Relaxed structures: P21/c GeS2(001) on Fd-3m Ge(111)

1 cell of GeS2(001) on 8 of Ge(111), with [100] along [1-21]; the film is strained by +3.2% and −0.7% in the plane and −0.7% along its normal. The learned potential PET-MAD placed the film on the substrate, for up to three pairs of terminations. DFT then relaxed up to 6 Å on each side of the interface, with the rest of the substrate held and the rest of the film rigid, and the same atoms of each slab alone.

The interface (144 Ge, 8 H and 64 S atoms), relaxed in r2SCAN+rVV10:
216
Lattice="0 6.9296 0 -16.0032 0 0 0 0 60.48" pbc="T T F"
H -13.992 1.156 7.851
H -9.992 1.156 7.851
H -5.991 1.156 7.851
H -1.99 1.156 7.851
H -15.993 4.621 7.851
H -11.992 4.621 7.851
H -7.991 4.621 7.851
H -3.99 4.621 7.851
Ge -13.994 1.157 9.393
Ge -9.993 1.157 9.393
Ge -5.992 1.157 9.393
Ge -1.992 1.157 9.393
Ge -15.995 4.622 9.393
Ge -11.994 4.622 9.393
Ge -7.993 4.622 9.393
Ge -3.992 4.622 9.393
Ge -15.995 2.312 10.172
Ge -11.994 2.312 10.172
Ge -7.994 2.312 10.172
Ge -3.993 2.312 10.172
Ge -13.995 5.776 10.172
Ge -9.994 5.776 10.172
Ge -5.993 5.776 10.172
Ge -1.992 5.776 10.172
Ge -15.996 2.311 12.617
Ge -11.995 2.311 12.617
Ge -7.994 2.311 12.617
Ge -3.993 2.311 12.617
Ge -13.995 5.775 12.617
Ge -9.995 5.775 12.617
Ge -5.994 5.775 12.617
Ge -1.993 5.775 12.617
Ge -15.996 0.001 13.439
Ge -11.995 0.001 13.439
Ge -7.995 0.001 13.439
Ge -3.994 0.001 13.439
Ge -13.996 3.465 13.439
Ge -9.995 3.465 13.439
Ge -5.994 3.465 13.439
Ge -1.994 3.465 13.439
Ge -12.002 0 15.888
Ge -8.002 0 15.888
Ge -4.001 0 15.888
Ge 0 0 15.888
Ge -14.003 3.465 15.888
Ge -10.002 3.465 15.888
Ge -6.001 3.465 15.888
Ge -2 3.465 15.888
Ge -14.003 1.155 16.705
Ge -10.002 1.155 16.705
Ge -6.001 1.155 16.705
Ge -2 1.155 16.705
Ge -12.002 4.62 16.705
Ge -8.002 4.62 16.705
Ge -4.001 4.62 16.705
Ge 0 4.62 16.705
Ge -14.003 1.155 19.155
Ge -10.002 1.155 19.155
Ge -6.001 1.155 19.155
Ge -2 1.155 19.155
Ge -12.002 4.62 19.155
Ge -8.002 4.62 19.155
Ge -4.001 4.62 19.155
Ge 0 4.62 19.155
Ge -12.002 2.31 19.972
Ge -8.002 2.31 19.972
Ge -4.001 2.31 19.972
Ge 0 2.31 19.972
Ge -14.003 5.775 19.972
Ge -10.002 5.775 19.972
Ge -6.001 5.775 19.972
Ge -2 5.775 19.972
Ge -12.002 2.31 22.421
Ge -8.002 2.31 22.421
Ge -4.001 2.31 22.421
Ge 0 2.31 22.421
Ge -14.003 5.775 22.421
Ge -10.002 5.775 22.421
Ge -6.001 5.775 22.421
Ge -2 5.775 22.421
Ge -12.002 0 23.238
Ge -8.002 0 23.238
Ge -4.001 0 23.238
Ge 0 0 23.238
Ge -14.003 3.465 23.238
Ge -10.002 3.465 23.238
Ge -6.001 3.465 23.238
Ge -2 3.465 23.238
Ge -8.03 0.001 25.711
Ge -4.048 0.003 25.703
Ge -0.025 0.013 25.674
Ge -14.002 3.466 25.692
Ge -10.032 3.451 25.685
Ge -6.035 3.47 25.679
Ge -2.028 3.463 25.675
Ge -12.007 6.909 25.706
Ge -0.025 4.623 26.44
Ge -14.028 1.142 26.496
Ge -2.03 1.145 26.496
Ge -6.041 1.181 26.538
Ge -8.044 4.596 26.496
Ge -4.024 4.604 26.494
Ge -10.025 1.154 26.573
Ge -12.009 4.598 26.553
Ge -15.86 4.694 28.897
Ge -13.963 0.977 28.979
Ge -5.867 1.195 29.017
Ge -2.151 1.217 28.995
Ge -4.035 4.38 28.955
Ge -8.14 4.687 28.952
Ge -11.931 4.761 29.015
Ge -10.021 0.96 29.082
Ge -15.98 2.289 29.338
Ge -2.049 5.721 29.43
Ge -5.998 5.723 29.538
Ge -8.016 2.298 29.555
Ge -12.013 2.364 29.579
Ge -13.942 5.69 30.108
Ge -3.993 2.262 30.291
Ge -9.996 5.69 30.28
S -6.523 6.116 31.748
S -15.923 0.156 32.028
S -12.386 1.976 32.018
S -15.997 3.527 32.024
S -2.955 5.572 32.106
S -8.755 2.786 32.315
Ge -5.015 5.095 32.978
Ge -10.471 1.679 33.275
S -5.435 2.935 33.301
Ge -15.588 5.324 33.374
Ge -0.24 1.846 33.475
S -10.24 6.523 33.721
Ge -13.039 3.162 33.929
S -13.445 5.333 33.932
Ge -2.606 6.505 34.149
Ge -7.905 6.77 34.089
Ge -7.476 3.125 34.27
S -2.271 1.77 34.363
S -14.618 1.96 34.971
S -11.163 2.881 35.044
S -4.602 6.064 34.98
S -0.913 5.408 35.154
S -7.835 4.9 35.5
S -7.966 1.562 35.715
S -13.253 0.313 37.65
S -0.698 2.465 37.734
S -13.173 3.823 37.685
S -4.251 3.102 37.932
S -9.937 5.876 37.918
S -6.404 6.596 38.095
S -2.891 6.727 38.845
Ge -2.547 2.004 38.881
Ge -12.945 2.057 39.026
S -7.681 3.259 38.992
Ge -13.593 5.549 39.064
Ge -8.068 5.459 39.058
Ge -5.578 3.189 39.703
Ge -0.063 3.283 39.718
Ge -4.93 6.676 39.739
S -15.695 5.484 39.786
S -10.907 2.013 39.921
Ge -10.567 6.735 39.886
S -14.414 2.123 40.675
S -12.269 5.635 40.84
S -1.922 2.836 40.864
S -8.714 6.291 41.031
S -5.231 1.495 41.113
S -5.17 4.915 41.084
S -15.766 0.397 43.345
S -12.297 2.533 43.431
S -15.828 3.906 43.368
S -8.739 3.184 43.622
S -3.071 5.982 43.596
S -6.584 6.69 43.784
S -10.09 6.813 44.54
Ge -10.443 2.086 44.574
Ge -0.066 2.149 44.715
S -5.302 3.328 44.674
Ge -4.93 5.53 44.741
Ge -15.421 5.629 44.753
Ge -7.407 3.275 45.391
Ge -12.941 3.364 45.404
Ge -8.052 6.762 45.433
S -13.318 5.568 45.472
S -2.103 2.088 45.616
Ge -2.448 6.813 45.578
S -14.602 2.22 46.366
S -11.072 2.943 46.544
S -0.746 5.71 46.524
S -4.293 6.346 46.726
S -7.752 1.58 46.805
S -7.819 4.997 46.775
S -13.415 0.46 49.08
S -13.307 3.946 49.107
S -0.801 2.602 49.174
S -10.033 6.043 49.3
S -4.369 3.29 49.371
S -6.504 6.773 49.496
Ge -2.664 2.188 50.309
S -3.033 6.92 50.292
S -7.784 3.439 50.393
Ge -8.171 5.631 50.442
Ge -13.08 2.192 50.465
Ge -13.715 5.676 50.475
Ge -5.696 3.396 51.146
Ge -0.167 3.416 51.161
S -15.806 5.613 51.201
Ge -5.072 6.862 51.176
S -11.024 2.149 51.297
Ge -10.67 6.881 51.273
S -14.521 2.276 52.148
S -12.357 5.769 52.225
S -2.041 3.022 52.288
S -8.81 6.461 52.419
S -5.417 1.674 52.543
S -5.286 5.111 52.538

The strained slab of P21/c GeS2(001) alone (32 Ge and 64 S atoms), relaxed in r2SCAN+rVV10:
96
Lattice="0 6.9296 0 -16.0032 0 0 0 0 34.56" pbc="T T F"
S -0.01 0.114 6.965
S -0.096 3.603 6.969
S -12.605 2.261 7.109
S -3.363 5.705 7.217
S -9.062 2.959 7.294
S -6.895 6.446 7.361
S -10.38 6.579 8.221
Ge -10.745 1.843 8.254
Ge -0.331 1.858 8.34
S -5.61 3.118 8.289
Ge -5.24 5.312 8.344
Ge -15.714 5.324 8.366
Ge -7.697 3.058 9.035
Ge -13.24 3.096 9.082
S -13.629 5.287 9.131
Ge -8.323 6.539 9.053
S -2.373 1.806 9.225
Ge -2.743 6.54 9.195
S -14.907 1.949 10.023
S -1.047 5.426 10.134
S -11.373 2.691 10.228
S -4.613 6.136 10.328
S -8.001 1.348 10.439
S -8.074 4.787 10.419
S -13.654 0.215 12.703
S -13.573 3.726 12.739
S -1.098 2.368 12.788
S -4.652 3.005 12.985
S -10.338 5.778 12.971
S -6.805 6.498 13.148
Ge -2.948 1.907 13.934
S -3.292 6.63 13.898
S -8.082 3.162 14.045
Ge -13.345 1.959 14.079
Ge -8.469 5.362 14.111
Ge -13.994 5.451 14.117
Ge -5.979 3.092 14.757
Ge -0.464 3.185 14.771
S -0.092 5.386 14.839
Ge -5.331 6.578 14.792
Ge -10.968 6.637 14.939
S -11.308 1.915 14.974
S -14.814 2.025 15.729
S -2.323 2.738 15.917
S -12.67 5.538 15.893
S -5.571 4.818 16.137
S -9.114 6.194 16.084
S -5.632 1.397 16.166
S -0.163 0.299 18.398
S -0.225 3.809 18.421
S -12.698 2.435 18.484
S -3.471 5.884 18.649
S -9.14 3.086 18.675
S -6.985 6.592 18.837
Ge -10.844 1.989 19.628
S -10.491 6.715 19.593
S -5.703 3.231 19.727
Ge -0.467 2.051 19.768
Ge -5.331 5.432 19.794
Ge -15.821 5.532 19.806
Ge -7.808 3.177 20.444
Ge -13.342 3.266 20.457
S -13.719 5.471 20.525
Ge -8.453 6.664 20.486
Ge -2.848 6.715 20.631
S -2.503 1.991 20.669
S -15.002 2.122 21.419
S -11.473 2.846 21.597
S -1.146 5.613 21.578
S -8.22 4.9 21.828
S -4.694 6.249 21.779
S -8.153 1.483 21.858
S -13.816 0.363 24.133
S -1.202 2.505 24.227
S -13.707 3.848 24.16
S -4.769 3.193 24.424
S -10.434 5.946 24.353
S -6.905 6.675 24.549
S -3.433 6.822 25.345
Ge -3.065 2.09 25.362
S -8.185 3.342 25.446
Ge -13.481 2.094 25.518
Ge -8.572 5.533 25.495
Ge -14.116 5.579 25.528
Ge -6.096 3.299 26.199
Ge -0.568 3.319 26.214
Ge -5.473 6.764 26.229
S -0.204 5.516 26.254
Ge -11.07 6.784 26.327
S -11.424 2.051 26.351
S -14.922 2.179 27.201
S -2.442 2.925 27.341
S -12.758 5.672 27.278
S -9.211 6.364 27.472
S -5.817 1.577 27.596
S -5.687 5.013 27.591
